Relaxed crystal structures

HCl (Cmc21), relaxed in r2SCAN+D4:
{"group": "Cmc2_1", "cell": {"a": 5.874, "b": 4.958, "c": 5.167}, "sites": [["Cl", "4a", 0, 0.2452, 0], ["H", "4a", 0, 0.0634, 0.1822]]}

CH3Cl (Cmc21), relaxed in r2SCAN+D4:
{"group": "Cmc2_1", "cell": {"a": 6.28, "b": 4.983, "c": 7.398}, "sites": [["C", "4a", 0, 0.1206, 0], ["H", "4a", 0, 0.075, 0.4357], ["H", "8b", 0.1428, 0.1488, 0.0805], ["Cl", "4a", 0, 0.3706, 0.8252]]}

CH3Cl (Cmc21), relaxed in r2SCAN+rVV10:
{"group": "Cmc2_1", "cell": {"a": 6.2, "b": 4.93, "c": 7.329}, "sites": [["C", "4a", 0, 0.1194, 0], ["H", "4a", 0, 0.0782, 0.4346], ["H", "8b", 0.1448, 0.1479, 0.0813], ["Cl", "4a", 0, 0.373, 0.8238]]}

NH4ClO3 (R3m), relaxed in r2SCAN+D4:
{"group": "R3m", "cell": {"a": 6.238, "c": 7.557}, "sites": [["N", "3a", 0, 0, 0], ["H", "3a", 0, 0, 0.1347], ["H", "9b", -0.0888, 0.0888, -0.0485], ["Cl", "3a", 0, 0, 0.5019], ["O", "9b", 0.1277, -0.1277, 0.4263]]}

(HF)(ClF) (Cmc21), relaxed in r2SCAN+D4:
{"group": "Cmc2_1", "cell": {"a": 5.833, "b": 9.728, "c": 4.271}, "sites": [["F", "4a", 0, -0.0638, 0], ["H", "4a", 0, -0.0088, 0.1885], ["Cl", "4a", 0, 0.2856, -0.1276], ["F", "4a", 0, 0.3975, 0.1598]]}

(HF)4(ClF) (Cm), relaxed in r2SCAN+D4:
{"group": "Cm", "cell": {"a": 10.034, "b": 5.662, "c": 4.145, "beta": 79.43}, "sites": [["Cl", "2a", 0.0505, 0, 0.333], ["F", "2a", 0.9191, 0, 0.635], ["F", "2a", 0.2723, 0, -0.0941], ["F", "2a", 0.4004, 0, 0.3433], ["F", "2a", 0.5961, 0, -0.2276], ["F", "2a", 0.7261, 0, 0.2156], ["H", "2a", 0.3273, 0, 0.0785], ["H", "2a", 0.3496, 0, 0.5655], ["H", "2a", 0.6463, 0, 0.5481], ["H", "2a", 0.6742, 0, 0.0397]]}

(HF)2(ClF3) (Cm), relaxed in r2SCAN+D4:
{"group": "Cm", "cell": {"a": 7.882, "b": 6.023, "c": 4.447, "beta": 83.43}, "sites": [["Cl", "2a", 0, 0, 0], ["F", "2a", 0.0789, 0, 0.3192], ["F", "2a", 0.2072, 0, 0.8289], ["F", "2a", 0.8021, 0, 0.2056], ["F", "2a", 0.4475, 0, 0.2796], ["F", "2a", 0.5898, 0, 0.75], ["H", "2a", 0.502, 0, 0.0751], ["H", "2a", 0.5368, 0, 0.5657]]}

(HF)4(ClF) (I4), relaxed in r2SCAN+D4:
{"group": "I4", "cell": {"a": 6.373, "c": 6.944}, "sites": [["Cl", "2a", 0, 0, 0.398], ["F", "2a", 0, 0, 0.6336], ["F", "8c", 0.2677, 0.0526, -0.012], ["H", "8c", 0.157, 0.1557, -0.0181]]}

SiHClF6 (P1), relaxed in r2SCAN+D4:
{"group": "P1", "cell": {"a": 5.354, "b": 4.12, "c": 6.833, "alpha": 85.37, "beta": 80.45, "gamma": 90.06}, "sites": [["Si", "1a", 0, 0, 0], ["F", "1a", 0.1197, 0.7715, 0.1519], ["F", "1a", 0.7809, 0.1971, 0.1124], ["F", "1a", 0.2111, 0.2364, 0.8832], ["F", "1a", 0.8909, 0.7915, 0.8523], ["F", "1a", -0.0225, 0.3313, 0.5044], ["H", "1a", 0.0969, 0.4997, 0.5088], ["F", "1a", 0.3121, 0.7716, 0.5231], ["Cl", "1a", 0.5948, 0.5865, 0.5103]]}

(HF)4(ClF) (Cm), relaxed in r2SCAN+D4:
{"group": "Cm", "cell": {"a": 7.027, "b": 5.902, "c": 8.151, "beta": 71.5}, "sites": [["Cl", "2a", 0.413, 0, 0.069], ["F", "2a", 0.6067, 0, 0.1412], ["F", "2a", 0.0891, 0, 0.9993], ["F", "2a", 0.9064, 0, 0.3012], ["F", "2a", 0.1104, 0, 0.4904], ["F", "2a", 0.9015, 0, 0.7913], ["H", "2a", 0.0098, 0, 0.1235], ["H", "2a", 0.9916, 0, 0.3754], ["H", "2a", 0.0299, 0, 0.6116], ["H", "2a", 0.9703, 0, 0.8768]]}

(HF)4(ClF) (P1), relaxed in r2SCAN+D4:
{"group": "P1", "cell": {"a": 4.567, "b": 4.607, "c": 6.329, "alpha": 83.32, "beta": 89.63, "gamma": 78.79}, "sites": [["H", "1a", 0, 0, 0], ["H", "1a", 0.1228, 0.0387, 0.6925], ["H", "1a", 0.5002, 0.9758, 0.5023], ["H", "1a", 0.8446, 0.855, 0.3029], ["Cl", "1a", 0.3705, 0.3829, 0.0473], ["F", "1a", 0.0347, 0.016, 0.1515], ["F", "1a", 0.3471, 0.1258, 0.5554], ["F", "1a", 0.5784, 0.6193, 0.9487], ["F", "1a", 0.7258, 0.7597, 0.4047], ["F", "1a", 0.9588, 0.9898, 0.7811]]}

NH4Cl (P-43m), relaxed in r2SCAN+D4:
{"group": "P-43m", "cell": {"a": 3.811}, "sites": [["N", "1a", 0, 0, 0], ["H", "4e", 0.1562, 0.1562, 0.1562], ["Cl", "1b", 0.5, 0.5, 0.5]]}

(HF)4(ClF) (P1), relaxed in r2SCAN+D4:
{"group": "P1", "cell": {"a": 11.875, "b": 3.548, "c": 3.412, "alpha": 58.43, "beta": 72.78, "gamma": 81.43}, "sites": [["F", "1a", 0, 0, 0], ["Cl", "1a", 0.1379, 0.1245, -0.392], ["F", "1a", 0.312, 0.2876, 0.0995], ["F", "1a", 0.4804, 1.0615, 0.4576], ["F", "1a", 0.6555, 0.7903, 0.0701], ["F", "1a", 0.8314, 0.2776, -0.3676], ["H", "1a", 0.3752, 0.1884, 1.256], ["H", "1a", 0.5481, 0.9613, 1.2985], ["H", "1a", 0.7241, 0.9789, -0.0933], ["H", "1a", 0.8988, 0.1729, -0.2376]]}

(HF)4(ClF) (P21), relaxed in r2SCAN+D4:
{"group": "P2_1", "cell": {"a": 6.387, "b": 4.077, "c": 8.504, "beta": 100.58}, "sites": [["Cl", "2a", 0.151, 0.25, -0.0011], ["F", "2a", 0.3428, 0.976, -0.0024], ["F", "2a", 0.1938, 0.7993, 0.3499], ["F", "2a", -0.0102, 0.2994, 0.3534], ["F", "2a", 0.6859, 0.8108, 0.3419], ["F", "2a", 0.4836, 0.3111, 0.3376], ["H", "2a", 0.1133, 1.0017, 0.3525], ["H", "2a", 0.0714, 0.5017, 0.354], ["H", "2a", 0.6045, 0.6072, 0.3394], ["H", "2a", 0.5644, 0.1073, 0.3394]]}
